Relaxed structures: Fm-3m Li2Se(111) on P-3m1 MgI2(0001)

1 cell of Li2Se(111) on 1 of MgI2(0001), with [1-10] along [11-20]; the film is strained by −1.3% and −1.3% in the plane and +0.6% along its normal. The learned potential PET-MAD placed the film on the substrate, for up to three pairs of terminations. DFT then relaxed up to 6 Å on each side of the interface, with the rest of the substrate held and the rest of the film rigid, and the same atoms of each slab alone.

The interface (6 I, 12 Li, 3 Mg and 6 Se atoms), relaxed in r2SCAN+rVV10:
27
Lattice="4.1553 0 0 -2.0777 3.5986 0 0 0 51.84" pbc="T T F"
I 2.075 1.196 6.647
Mg 2.073 3.593 8.301
I -0.005 2.395 9.962
I 2.078 1.2 13.482
Mg 0 0 15.148
I 0 2.399 16.813
I 2.083 1.156 20.258
Mg 2.083 3.553 21.92
I 0.005 2.351 23.571
Li -0.002 2.293 26.554
Se 2.075 1.094 27.236
Li 2.075 3.492 28.149
Li 2.075 1.091 29.83
Se 2.075 3.49 30.721
Li -0.003 2.29 31.587
Li 2.075 3.49 33.309
Se -0.003 2.29 34.177
Li 2.075 1.091 35.045
Li -0.003 2.29 36.767
Se 2.075 1.091 37.635
Li 2.075 3.49 38.503
Li 2.075 1.091 40.225
Se 2.073 3.489 41.073
Li -0.003 2.288 41.955
Li 2.079 3.494 43.644
Se -0.001 2.29 44.553
Li 2.077 1.092 45.255

The strained slab of Fm-3m Li2Se(111) alone (12 Li and 6 Se atoms), relaxed in r2SCAN+rVV10:
18
Lattice="4.1553 0 0 -2.0777 3.5986 0 0 0 32" pbc="T T F"
Li -0.008 2.275 6.658
Se 2.069 1.077 7.351
Li 2.072 3.479 8.257
Li 2.071 1.075 9.941
Se 2.072 3.477 10.824
Li -0.001 2.277 11.674
Li 2.077 3.477 13.396
Se -0.001 2.277 14.264
Li 2.077 1.077 15.133
Li -0.001 2.277 16.854
Se 2.077 1.077 17.723
Li 2.077 3.477 18.591
Li 2.077 1.077 20.312
Se 2.074 3.476 21.16
Li -0.002 2.275 22.043
Li 2.081 3.48 23.731
Se 0 2.277 24.641
Li 2.079 1.079 25.342
